Relaxed surfaces of SiC (P63mc)

Miller indices refer to the conventional cell with roughly a = 3.1 Å, c = 20.1 Å. A slab's termination, or an adsorbate's site, needn't be the most stable one. Unless it was free, the lattice is the bulk crystal's, which may come from another functional.

A (10-12) slab (64 C and 64 Si atoms), relaxed in r2SCAN with the first 50 atoms held:
128
Lattice="6.158 0 0 0 20.8309 0 0 0 24.0305" pbc="T T F"
C 1.539 16.204 10.084
C 4.618 16.204 10.084
Si 0 6.393 10.244
Si 3.079 6.393 10.244
C 0 13.535 10.297
C 3.079 13.535 10.297
C 0 0.462 10.512
C 3.079 0.462 10.512
Si 1.539 3.731 10.459
Si 4.618 3.731 10.459
C 1.539 10.877 10.512
C 4.618 10.877 10.512
C 0 8.218 10.727
C 3.079 8.218 10.727
C 1.539 5.561 10.943
C 4.618 5.561 10.943
Si 0 16.581 11.103
Si 3.079 16.581 11.103
Si 1.539 0.84 11.532
Si 4.618 0.84 11.532
C 0 18.406 11.587
C 3.079 18.406 11.587
C 1.539 2.665 12.015
C 4.618 2.665 12.015
Si 0 13.691 12.177
Si 3.079 13.691 12.177
Si 1.539 11.028 12.391
Si 4.618 11.028 12.391
Si 0 8.369 12.607
Si 3.079 8.369 12.607
Si 1.539 18.785 12.607
Si 4.618 18.785 12.607
C 0 15.521 12.662
C 3.079 15.521 12.662
Si 1.539 5.71 12.822
Si 4.618 5.71 12.822
C 1.539 12.853 12.874
C 4.618 12.853 12.874
Si 0 3.048 13.036
Si 3.079 3.048 13.036
C 0 10.194 13.09
C 3.079 10.194 13.09
C 1.539 20.61 13.09
C 4.618 20.61 13.09
C 1.539 7.535 13.305
C 4.618 7.535 13.305
C 0 4.878 13.521
C 3.079 4.878 13.521
Si 1.539 15.898 13.681
Si 4.618 15.898 13.681
Si 4.618 12.314 6.909
C 1.539 4.796 7.026
Si 3.109 15.1 7.256
Si 6.128 15.1 7.256
Si 1.539 12.378 7.548
Si 1.539 20.196 7.462
Si 4.618 20.196 7.456
Si 1.539 6.585 7.627
Si 0.041 9.729 7.61
Si 3.038 9.729 7.61
C 4.618 14.127 7.644
C 1.539 14.174 7.603
C 0 16.778 7.615
C 3.079 16.778 7.615
Si 3.19 4.422 7.838
Si 6.047 4.422 7.838
C 1.539 8.741 7.934
C 3.084 11.539 7.903
C 6.153 11.539 7.903
Si 4.618 7.153 8.02
C 1.539 1.043 8.094
C 4.618 1.036 8.103
C 4.618 8.949 8.053
C 3.164 6.268 8.409
C 6.073 6.268 8.409
Si 1.539 17.271 8.461
Si 4.618 17.271 8.469
Si 0.005 1.552 8.903
Si 3.074 1.552 8.903
C 1.539 19.054 9.011
C 4.618 19.058 9.004
C 0 3.368 9.421
C 3.079 3.368 9.421
Si 1.539 14.401 9.646
Si 4.618 14.391 9.596
Si 0 11.717 9.838
Si 3.079 11.717 9.838
Si 1.539 9.041 10.034
Si 3.081 19.482 10.003
Si 6.156 19.482 10.003
Si 4.618 9.064 10.098
Si 3.083 0.168 14.088
Si 6.154 0.168 14.088
C 1.539 17.733 14.107
C 4.618 17.707 14.292
C 3.092 1.951 14.576
C 6.145 1.951 14.576
Si 1.539 12.889 14.764
Si 4.618 12.971 14.822
Si 3.088 10.376 15.129
Si 6.149 10.376 15.129
C 1.539 14.684 15.118
Si 4.618 7.689 15.241
Si 0.085 18.105 15.235
Si 2.994 18.105 15.235
Si 1.539 7.714 15.269
C 4.618 14.872 15.305
C 3.086 12.199 15.387
C 6.151 12.199 15.387
Si 0.033 5 15.504
Si 3.046 5 15.504
C 1.539 9.516 15.533
C 4.618 9.485 15.544
Si 1.539 2.382 15.552
Si 4.618 2.348 15.668
C 0.006 6.826 15.696
C 3.073 6.826 15.696
C 0.042 19.914 15.735
C 3.037 19.914 15.735
C 4.618 4.159 15.848
C 1.539 4.099 16.005
Si 0.094 15.132 16.147
Si 2.985 15.132 16.147
C 0.845 16.844 16.514
C 2.234 16.844 16.514
Si 4.618 20.565 16.461
Si 1.539 20.818 16.525
C 4.618 1.309 17.148

A (10-12) slab (64 C and 64 Si atoms), relaxed in r2SCAN with the first 50 atoms held:
128
Lattice="6.158 0 0 0 20.8309 0 0 0 24.0305" pbc="T T F"
C 1.539 16.204 10.084
C 4.618 16.204 10.084
Si 0 6.393 10.244
Si 3.079 6.393 10.244
C 0 13.535 10.297
C 3.079 13.535 10.297
C 0 0.462 10.512
C 3.079 0.462 10.512
Si 1.539 3.731 10.459
Si 4.618 3.731 10.459
C 1.539 10.877 10.512
C 4.618 10.877 10.512
C 0 8.218 10.727
C 3.079 8.218 10.727
C 1.539 5.561 10.943
C 4.618 5.561 10.943
Si 0 16.581 11.103
Si 3.079 16.581 11.103
Si 1.539 0.84 11.532
Si 4.618 0.84 11.532
C 0 18.406 11.587
C 3.079 18.406 11.587
C 1.539 2.665 12.015
C 4.618 2.665 12.015
Si 0 13.691 12.177
Si 3.079 13.691 12.177
Si 1.539 11.028 12.391
Si 4.618 11.028 12.391
Si 0 8.369 12.607
Si 3.079 8.369 12.607
Si 1.539 18.785 12.607
Si 4.618 18.785 12.607
C 0 15.521 12.662
C 3.079 15.521 12.662
Si 1.539 5.71 12.822
Si 4.618 5.71 12.822
C 1.539 12.853 12.874
C 4.618 12.853 12.874
Si 0 3.048 13.036
Si 3.079 3.048 13.036
C 0 10.194 13.09
C 3.079 10.194 13.09
C 1.539 20.61 13.09
C 4.618 20.61 13.09
C 1.539 7.535 13.305
C 4.618 7.535 13.305
C 0 4.878 13.521
C 3.079 4.878 13.521
Si 1.539 15.898 13.681
Si 4.618 15.898 13.681
C 1.539 4.84 7.014
Si 4.618 12.261 6.975
Si 3.108 15.089 7.256
Si 6.129 15.089 7.256
Si 4.618 20.193 7.447
Si 0.011 9.72 7.476
Si 3.068 9.72 7.476
Si 1.539 20.198 7.46
Si 1.539 6.662 7.634
Si 1.539 12.368 7.578
C 4.618 14.109 7.624
C 1.539 14.166 7.607
C 3.08 16.769 7.615
C 6.157 16.769 7.615
Si 3.167 4.437 7.842
Si 6.07 4.437 7.842
C 1.539 8.75 7.898
C 0.001 11.527 7.924
C 3.078 11.527 7.924
Si 4.618 7.163 8.046
C 1.539 1.045 8.088
C 4.618 1.035 8.096
C 4.618 8.944 8.099
C 3.156 6.273 8.412
C 6.081 6.273 8.412
Si 1.539 17.266 8.46
Si 4.618 17.268 8.466
Si 0.003 1.55 8.902
Si 3.076 1.55 8.902
C 1.539 19.053 9.007
C 4.618 19.058 9
C 0.001 3.367 9.417
C 3.078 3.367 9.417
Si 1.539 14.4 9.648
Si 4.618 14.386 9.596
Si 0.001 11.713 9.841
Si 3.078 11.713 9.841
Si 1.539 9.039 10.012
Si 3.081 19.481 10.002
Si 6.156 19.481 10.002
Si 4.618 9.06 10.081
Si 3.083 0.168 14.087
Si 6.154 0.168 14.087
C 1.539 17.734 14.107
C 4.618 17.707 14.292
C 3.094 1.95 14.576
C 6.143 1.95 14.576
Si 1.539 12.888 14.765
Si 4.618 12.971 14.824
Si 3.088 10.379 15.116
Si 6.149 10.379 15.116
C 1.539 14.683 15.122
Si 0.085 18.106 15.234
Si 2.994 18.106 15.234
Si 1.539 7.706 15.261
Si 4.618 7.684 15.261
C 4.618 14.873 15.308
C 3.086 12.197 15.388
C 6.151 12.197 15.388
Si 1.539 2.379 15.549
Si 0.029 5.001 15.502
Si 3.05 5.001 15.502
C 1.539 9.512 15.517
C 4.618 9.487 15.527
Si 4.618 2.351 15.672
C 0.009 6.823 15.704
C 3.07 6.823 15.704
C 0.041 19.915 15.734
C 3.038 19.915 15.734
C 4.618 4.161 15.861
C 1.539 4.098 15.99
Si 0.094 15.145 16.144
Si 2.985 15.145 16.144
C 0.843 16.85 16.514
C 2.236 16.85 16.514
Si 4.618 20.565 16.462
Si 1.539 20.816 16.528
C 4.618 1.309 17.151

A (20-21) slab (64 C and 64 Si atoms), relaxed in r2SCAN with the first 54 atoms held:
128
Lattice="3.079 0 0 1.5395 40.3615 0 0 0 26.0398" pbc="T T F"
Si 3.079 34.929 10.851
Si 3.079 9.696 10.962
C 3.079 36.818 10.976
C 3.079 11.58 11.087
Si 1.539 24.824 11.073
C 1.539 26.713 11.198
Si 1.539 2.1 11.35
C 1.539 3.984 11.474
Si 3.079 19.742 11.627
Si 1.539 32.357 11.571
Si 1.539 7.127 11.683
C 1.539 34.24 11.696
C 1.539 9.011 11.807
C 3.079 21.626 11.752
Si 1.539 37.384 11.904
C 1.539 39.267 12.029
Si 1.539 14.661 12.181
C 1.539 16.55 12.306
Si 3.079 29.789 12.292
Si 3.079 4.556 12.403
C 3.079 31.672 12.417
C 3.079 6.445 12.528
Si 1.539 22.193 12.68
C 1.539 24.076 12.805
Si 3.079 12.088 12.902
C 3.079 13.971 13.026
Si 1.539 27.22 13.013
Si 3.079 39.835 12.957
C 1.539 1.357 13.082
C 1.539 29.104 13.138
Si 3.079 17.115 13.235
C 3.079 18.998 13.359
Si 1.539 34.753 13.512
Si 1.539 9.52 13.623
C 1.539 36.642 13.637
C 1.539 11.404 13.747
Si 3.079 24.648 13.733
C 3.079 26.537 13.858
Si 3.079 1.924 14.01
C 3.079 3.807 14.135
Si 3.079 32.181 14.232
Si 3.079 6.951 14.343
Si 1.539 19.566 14.288
C 1.539 21.45 14.412
C 3.079 34.064 14.357
C 3.079 8.835 14.468
Si 3.079 37.208 14.565
C 3.079 39.091 14.69
Si 3.079 14.484 14.842
C 3.079 16.373 14.967
Si 1.539 29.612 14.953
Si 1.539 4.379 15.064
C 1.539 31.496 15.078
C 1.539 6.268 15.189
Si 1.539 15.159 7.055
C 1.539 16.867 7.125
C 3.079 14.283 7.587
Si 3.079 40.242 7.651
Si 3.079 12.476 7.805
Si 3.079 17.556 7.841
C 1.539 1.627 8.034
Si 1.539 9.774 8.129
C 3.079 19.334 8.207
C 1.539 11.706 8.369
Si 1.539 35.2 8.428
C 1.539 36.919 8.431
Si 3.079 2.401 8.632
Si 3.079 32.468 8.758
C 3.079 4.202 8.869
Si 1.539 19.998 8.92
C 3.079 34.341 8.978
C 3.079 9.154 9.1
Si 3.079 7.335 9.243
Si 3.079 37.549 9.183
C 1.539 21.798 9.257
C 3.079 39.412 9.375
Si 3.079 14.895 9.541
Si 1.539 4.695 9.668
C 3.079 16.742 9.656
C 1.539 31.801 9.69
C 1.539 6.6 9.853
Si 3.079 22.499 9.918
Si 1.539 30.028 9.939
Si 1.539 12.27 10.258
C 1.539 14.146 10.321
C 3.079 24.326 10.252
C 3.079 29.154 10.339
Si 1.539 40.021 10.277
C 3.079 1.525 10.445
Si 3.079 27.246 10.384
Si 1.539 17.32 10.564
C 1.539 19.172 10.733
Si 3.079 22.02 15.324
C 3.079 23.888 15.505
C 1.539 13.881 15.582
Si 1.539 12.047 15.665
Si 1.539 16.968 15.709
Si 3.079 27.062 15.69
Si 1.539 39.584 15.679
C 3.079 1.142 15.775
C 3.079 28.918 15.753
C 1.539 18.772 16.063
C 3.079 11.237 16.216
Si 3.079 34.524 16.254
C 3.079 36.425 16.343
Si 3.079 9.403 16.356
Si 1.539 24.524 16.382
Si 1.539 1.756 16.507
C 1.539 26.369 16.516
C 1.539 3.53 16.929
C 1.539 33.879 16.936
C 1.539 8.652 16.981
Si 1.539 32.072 16.994
Si 1.539 37.198 16.987
Si 1.539 6.836 17.078
Si 3.079 19.266 17.084
C 3.079 21.203 17.119
C 1.539 38.916 17.36
C 3.079 31.27 17.539
Si 3.079 4.344 17.564
C 3.079 6.048 17.693
Si 3.079 29.447 17.665
Si 1.539 21.886 17.783
C 1.539 23.649 18.228
C 1.539 28.721 18.31
Si 1.539 26.919 18.441
Si 3.079 24.436 18.881
C 3.079 26.135 19.048

A (20-23) slab (64 C and 64 Si atoms), relaxed in r2SCAN with the first 48 atoms held:
128
Lattice="3.079 0 0 1.5395 41.0601 0 0 0 24.7684" pbc="T T F"
Si 1.539 6.198 10.62
C 3.079 10.69 10.606
Si 1.539 16.42 10.838
Si 1.539 34.393 10.783
Si 3.079 21.527 10.946
Si 3.079 39.503 10.892
Si 3.079 3.554 11.001
C 1.539 8.049 10.988
C 1.539 18.271 11.206
Si 3.079 31.749 11.164
C 1.539 36.25 11.152
C 1.539 0.295 11.26
C 3.079 23.378 11.314
C 3.079 5.411 11.37
Si 1.539 29.109 11.546
C 3.079 33.6 11.532
Si 3.079 26.468 11.928
C 1.539 30.96 11.914
Si 1.539 13.603 12.091
Si 3.079 36.69 12.146
Si 3.079 18.714 12.2
Si 3.079 0.737 12.254
Si 1.539 23.825 12.309
C 3.079 28.32 12.295
Si 3.079 10.959 12.472
C 1.539 15.46 12.46
C 3.079 38.541 12.513
C 3.079 2.588 12.622
C 3.079 20.566 12.568
C 1.539 25.682 12.678
C 3.079 12.81 12.839
Si 1.539 8.319 12.854
Si 3.079 5.679 13.235
C 1.539 10.171 13.221
Si 3.079 33.873 13.398
Si 3.079 15.9 13.453
Si 1.539 38.984 13.507
Si 1.539 3.035 13.616
C 3.079 7.53 13.603
Si 1.539 21.007 13.561
C 3.079 17.752 13.821
Si 1.539 31.229 13.779
C 3.079 35.73 13.767
C 1.539 22.859 13.929
C 1.539 40.836 13.875
C 1.539 4.892 13.985
C 1.539 33.08 14.147
Si 3.079 28.589 14.161
Si 3.079 19.818 6.981
Si 1.539 14.667 7.075
Si 1.539 9.141 7.388
C 1.539 16.361 7.355
Si 3.079 11.896 7.482
C 3.079 13.732 7.492
C 3.079 21.514 7.554
C 3.079 2.622 7.922
C 1.539 11.062 7.944
Si 3.079 6.57 8.245
Si 3.079 16.932 8.165
Si 1.539 40.283 8.232
Si 1.539 3.605 8.332
Si 1.539 22.17 8.261
C 3.079 8.386 8.351
Si 1.539 32.247 8.376
Si 3.079 35.022 8.43
C 1.539 5.607 8.464
C 3.079 1.283 8.613
C 3.079 18.753 8.581
C 3.079 36.734 8.635
C 1.539 23.942 8.775
C 1.539 34.086 8.846
Si 3.079 29.664 9.249
C 3.079 31.458 9.219
Si 1.539 26.84 9.345
Si 3.079 14.142 9.5
C 1.539 28.738 9.539
Si 1.539 37.277 9.452
Si 1.539 19.247 9.557
Si 3.079 24.33 9.645
Si 1.539 1.308 9.71
C 1.539 39.167 9.848
Si 1.539 11.458 9.873
C 3.079 15.976 9.854
C 1.539 21.083 9.968
C 1.539 3.112 10.13
C 3.079 26.174 10.076
Si 3.079 8.808 10.218
C 1.539 13.318 10.179
C 3.079 30.429 14.483
Si 1.539 25.964 14.561
Si 1.539 0.217 14.832
Si 3.079 12.995 14.783
Si 1.539 36.21 14.751
Si 1.539 18.107 14.869
Si 3.079 23.359 14.9
C 1.539 27.798 14.868
C 3.079 14.875 15.111
C 1.539 38.069 15.143
C 1.539 2.02 15.21
Si 1.539 10.447 15.204
C 1.539 19.999 15.207
C 3.079 25.167 15.291
C 1.539 12.256 15.368
Si 3.079 7.758 15.549
C 3.079 9.581 15.671
Si 1.539 15.561 15.849
Si 1.539 5.068 15.985
C 1.539 6.905 16.046
Si 3.079 20.529 15.999
Si 1.539 33.302 16.085
Si 3.079 2.499 16.183
Si 3.079 38.499 16.198
C 1.539 17.215 16.439
C 1.539 35.177 16.411
C 3.079 4.237 16.5
Si 3.079 30.761 16.47
C 3.079 40.382 16.528
C 3.079 22.231 16.641
C 3.079 32.561 16.663
Si 1.539 28.069 16.839
C 1.539 29.898 16.914
Si 3.079 35.865 17.136
Si 3.079 0.151 17.23
Si 3.079 25.462 17.267
Si 1.539 22.938 17.383
C 3.079 27.265 17.383
C 3.079 37.514 17.725
C 1.539 24.602 17.761

A (11-27) slab (64 C and 64 Si atoms), relaxed in r2SCAN with the first 48 atoms held:
128
Lattice="5.333 0 0 2.6665 22.8389 0 0 0 24.7081" pbc="T T F"
C 5.333 10.543 10.424
Si 3.555 16.991 10.383
C 4.444 7.599 10.595
Si 4.444 14.044 10.552
Si 3.555 11.096 10.72
C 3.555 4.657 10.766
C 4.444 1.704 10.932
Si 2.666 8.152 10.891
Si 1.778 5.208 11.061
C 2.666 21.6 11.103
Si 0.889 2.261 11.23
C 3.555 18.655 11.273
C 4.444 15.713 11.445
Si 4.444 22.152 11.399
C 3.555 12.76 11.611
Si 5.333 19.209 11.569
Si 6.222 16.265 11.74
C 2.666 9.817 11.782
Si 1.778 13.317 11.909
C 1.778 6.872 11.952
C 0.889 3.93 12.124
Si 6.222 10.37 12.077
Si 5.333 7.426 12.248
C 1.778 0.978 12.289
Si 4.444 4.482 12.419
C 5.333 20.873 12.46
Si 3.555 1.535 12.588
C 6.222 17.929 12.631
C 1.778 14.987 12.802
Si 7.111 21.426 12.756
Si 2.666 18.482 12.927
C 6.222 12.034 12.968
C 5.333 9.091 13.139
Si 3.555 15.538 13.097
C 4.444 6.146 13.309
Si 4.444 12.591 13.266
Si 3.555 9.643 13.435
C 3.555 3.204 13.481
C 4.444 0.251 13.647
Si 2.666 6.699 13.605
Si 1.778 3.755 13.776
C 2.666 20.147 13.818
Si 0.889 0.808 13.945
C 3.555 17.202 13.988
Si 4.444 20.7 14.114
C 4.444 14.26 14.16
C 3.555 11.307 14.325
Si 5.333 17.756 14.284
C 2.126 3.17 7.061
C 2.523 1.739 7.159
Si 3.465 4.315 7.431
C 6.566 20.119 7.42
Si 4.263 1.538 7.538
C 6.222 14.968 7.505
C 6.967 18.709 7.521
Si 2.584 21.264 7.719
C 4.954 11.293 7.924
Si 3.38 18.497 7.89
C 3.536 6.007 8.004
C 4.576 9.866 7.999
Si 4.653 15.431 8.034
C 4.625 3.175 8.237
Si 3.61 12.459 8.203
C 5.287 0.188 8.284
Si 2.83 9.681 8.371
Si 1.024 3.64 8.496
Si 1.763 0.832 8.609
Si 1.979 6.614 8.557
C 3.728 20.147 8.565
C 4.389 17.167 8.663
C 3.539 14.193 8.836
Si 5.453 20.614 8.849
Si 6.201 17.771 8.964
C 1.799 8.329 9.141
C 2.482 11.324 9.052
Si 1.726 14.778 9.069
C 0.9 5.374 9.339
Si 6.098 11.819 9.327
Si 5.33 8.954 9.466
C 5.341 22.339 9.646
C 1.781 2.403 9.657
Si 4.449 5.939 9.65
Si 3.56 2.975 9.898
Si 4.423 0.038 10.039
C 7.109 16.453 10.034
C 6.223 19.371 9.994
C 6.198 13.486 10.217
Si 2.664 19.922 10.244
Si 6.205 14.825 14.429
C 2.691 8.356 14.491
C 1.777 5.417 14.648
Si 1.779 11.885 14.645
C 0.919 2.471 14.835
Si 6.245 8.919 14.773
Si 5.345 5.971 14.972
C 4.464 22.349 15.017
Si 4.469 3.023 15.104
C 5.391 19.429 15.201
C 6.235 16.48 15.291
Si 3.573 0.01 15.367
C 1.781 13.553 15.529
Si 7.17 19.98 15.547
C 6.199 10.614 15.676
Si 2.637 17.026 15.709
C 5.317 7.624 15.855
Si 3.523 14.098 15.876
C 4.408 4.722 16.014
Si 4.444 11.197 16.032
C 3.553 1.723 16.191
Si 3.589 8.209 16.252
Si 2.634 5.273 16.357
C 2.783 18.691 16.443
C 7.118 21.603 16.364
Si 3.351 22.383 16.504
Si 1.83 2.307 16.575
C 3.564 15.751 16.589
Si 4.52 18.718 16.714
C 4.52 12.862 16.773
Si 5.241 16.284 16.904
C 3.564 9.905 16.986
Si 5.968 13.838 16.987
Si 1.827 10.007 17.13
C 2.65 6.907 17.157
C 1.757 3.991 17.316
Si 1.15 7.794 17.28
C 0.906 0.992 17.501
Si 5.351 4.109 17.491
Si 4.722 1.874 17.588

A (11-25) slab (64 C and 64 Si atoms), relaxed in r2SCAN with the first 50 atoms held:
128
Lattice="5.333 0 0 2.6665 21.5577 0 0 0 25.8092" pbc="T T F"
Si 1.778 14.109 10.681
C 6.222 18.774 10.816
Si 1.778 5.958 10.861
C 2.666 10.62 10.995
Si 2.666 19.361 11.04
C 4.444 2.465 11.174
Si 6.222 11.206 11.219
Si 0.889 3.055 11.4
C 7.111 15.877 11.357
C 1.778 7.721 11.535
Si 3.555 16.462 11.58
C 2.666 21.124 11.714
Si 5.333 8.307 11.759
Si 1.778 0.152 11.938
C 6.222 12.969 11.893
C 0.889 4.824 12.076
Si 4.444 13.559 12.119
Si 4.444 5.408 12.299
C 3.555 18.225 12.254
C 5.333 10.071 12.433
Si 5.333 18.811 12.478
C 1.778 1.915 12.612
Si 3.555 10.656 12.657
Si 3.555 2.506 12.838
C 4.444 15.328 12.795
C 4.444 7.171 12.973
Si 6.222 15.912 13.018
Si 2.666 7.757 13.197
C 5.333 20.575 13.152
C 3.555 12.419 13.331
Si 7.111 21.16 13.376
C 3.555 4.274 13.514
Si 1.778 13.01 13.557
Si 1.778 4.858 13.737
C 6.222 17.675 13.692
C 2.666 9.521 13.871
Si 2.666 18.261 13.916
C 4.444 1.365 14.05
Si 6.222 10.107 14.095
C 7.111 14.778 14.233
Si 0.889 1.956 14.276
C 1.778 6.621 14.411
Si 3.555 15.362 14.456
Si 5.333 7.208 14.635
C 2.666 20.025 14.59
C 6.222 11.87 14.769
Si 4.444 20.611 14.814
C 0.889 3.724 14.952
Si 4.444 12.46 14.995
C 3.555 17.125 15.13
C 2.127 3.407 7.154
Si 3.461 4.606 7.36
C 2.537 2.03 7.451
C 3.512 6.346 7.731
Si 4.282 1.861 7.828
C 3.208 13.915 7.874
C 6.168 19.97 7.9
Si 1.873 15.111 8.08
Si 1.977 7.077 8.222
C 2.808 12.524 8.165
C 4.621 3.583 8.313
Si 7.763 20.434 8.371
Si 1.019 4.074 8.519
Si 6.39 12.369 8.536
C 7.173 16.846 8.47
C 1.79 8.798 8.632
C 5.33 0.666 8.764
Si 3.39 17.558 8.914
Si 1.775 1.311 9.009
C 6.039 14.083 9.016
C 0.907 5.888 9.118
Si 5.528 9.366 9.115
Si 4.315 14.587 9.229
Si 4.46 6.471 9.339
C 3.566 19.321 9.329
C 5.346 11.145 9.474
Si 5.371 19.907 9.5
Si 3.554 11.814 9.735
C 1.793 3.014 9.828
C 4.447 16.407 9.844
Si 3.566 3.604 9.994
C 4.427 8.246 10.044
Si 6.226 17.018 10.097
C 2.637 0.126 10.224
Si 2.665 8.878 10.284
Si 4.411 0.699 10.504
C 3.551 13.511 10.539
C 3.573 5.384 10.631
Si 4.453 4.314 15.171
C 5.327 8.968 15.291
Si 5.327 17.705 15.337
C 1.801 0.803 15.498
Si 3.566 9.576 15.553
C 4.42 14.219 15.644
Si 3.576 1.352 15.779
C 4.465 6.066 15.855
Si 6.192 14.817 15.855
C 5.387 19.483 16.046
Si 2.682 6.662 16.05
C 3.538 11.329 16.246
Si 7.163 20.079 16.326
C 3.54 3.152 16.397
Si 1.753 11.894 16.525
C 6.225 16.568 16.506
Si 1.782 3.726 16.648
C 2.617 8.456 16.733
C 4.447 0.235 16.929
Si 2.63 17.164 16.854
Si 0.68 1.034 16.962
Si 6.181 9.062 17.016
C 1.752 13.699 17.123
C 1.75 5.496 17.288
Si 3.493 14.294 17.371
C 2.773 18.91 17.376
Si 5.357 6.124 17.615
Si 4.51 18.971 17.632
C 6.213 10.752 17.653
Si 4.671 11.604 17.714
C 0.855 2.598 17.757
Si 4.605 3.372 17.883
C 3.542 16.011 17.902
C 5.288 7.889 18.114
Si 5.217 16.594 18.125
Si 3.554 8.042 18.28
C 4.486 13.191 18.46
Si 5.949 14.203 18.514
C 4.417 4.939 18.706
Si 2.918 5.837 18.651

A (11-23) slab (56 C and 56 Si atoms), relaxed in r2SCAN with the first 44 atoms held:
112
Lattice="5.333 0 0 2.6665 20.6595 0 0 0 24.7401" pbc="T T F"
Si 5.333 8.439 10.377
C 4.444 15.535 10.426
C 4.444 2.572 10.611
Si 6.222 16.145 10.565
Si 0.889 3.188 10.753
C 5.333 10.279 10.8
Si 3.555 10.89 10.94
C 6.222 17.985 10.987
Si 2.666 18.596 11.128
C 0.889 5.033 11.176
Si 4.444 5.643 11.316
C 3.555 12.73 11.362
Si 1.778 13.346 11.503
C 2.666 20.437 11.55
Si 1.778 0.388 11.69
C 4.444 7.483 11.738
Si 2.666 8.095 11.878
C 7.111 15.191 11.926
C 1.778 2.228 12.112
Si 3.555 15.801 12.066
Si 3.555 2.844 12.253
C 2.666 9.935 12.3
Si 6.222 10.546 12.44
C 3.555 17.64 12.488
Si 5.333 18.252 12.628
C 3.555 4.689 12.676
Si 1.778 5.299 12.816
C 6.222 12.386 12.862
Si 4.444 13.002 13.003
C 5.333 20.093 13.05
Si 4.444 0.044 13.19
C 1.778 7.139 13.238
Si 5.333 7.75 13.379
C 4.444 14.847 13.427
C 4.444 1.884 13.612
Si 6.222 15.457 13.566
Si 0.889 2.5 13.754
C 5.333 9.591 13.801
Si 3.555 10.202 13.941
C 6.222 17.296 13.988
Si 2.666 17.908 14.129
C 0.889 4.345 14.177
Si 4.444 4.955 14.317
C 3.555 12.041 14.363
C 5.876 13.086 7.258
Si 4.547 14.311 7.289
C 4.509 16.082 7.417
C 4.436 3.281 7.566
C 5.474 11.757 7.738
Si 6.045 16.883 7.796
Si 0.683 3.924 7.989
C 6.231 18.639 7.969
Si 3.723 11.659 8.126
C 0.896 5.68 8.179
C 3.386 13.428 8.374
Si 7.813 19.32 8.374
Si 4.632 6.373 8.543
Si 6.988 13.945 8.508
C 5.359 0.424 8.558
C 4.452 8.138 8.745
Si 1.616 1.091 8.918
C 7.105 15.819 8.853
Si 3.553 16.433 8.99
C 1.805 2.892 9.065
Si 2.86 8.768 9.128
Si 3.601 3.491 9.157
C 2.678 10.586 9.227
Si 6.217 11.273 9.395
C 3.574 18.279 9.429
C 3.543 5.346 9.64
Si 5.335 18.929 9.57
Si 1.789 5.964 9.764
C 6.214 13.071 9.949
C 2.695 0.109 10.014
Si 4.442 13.689 10.037
Si 4.457 0.757 10.167
C 1.758 7.81 10.221
C 2.642 19.737 14.537
Si 1.771 12.624 14.574
C 4.471 6.782 14.745
Si 4.413 20.366 14.664
Si 2.686 7.38 14.864
C 7.139 14.484 14.94
C 1.785 1.53 15.074
Si 3.558 15.105 15.103
Si 3.557 2.117 15.286
C 2.626 9.259 15.285
Si 6.192 9.896 15.493
C 3.584 16.937 15.504
C 3.548 3.961 15.682
Si 5.329 17.589 15.706
Si 4.675 12.487 15.794
Si 1.779 4.53 15.887
C 6.236 11.666 15.87
C 5.317 19.429 16.067
C 1.755 6.389 16.245
C 4.508 14.146 16.348
Si 7.054 20.068 16.259
Si 6.079 14.973 16.378
C 4.441 1.182 16.546
Si 5.367 7.063 16.48
Si 0.811 1.765 16.714
C 5.306 8.886 16.738
Si 3.57 9.036 16.871
Si 2.515 17.445 16.923
C 6.274 16.628 16.981
Si 4.646 4.326 17.13
C 0.893 3.533 17.154
Si 4.179 20.106 17.396
C 2.715 19.108 17.491
Si 2.934 6.896 17.551
C 4.436 6.015 17.699
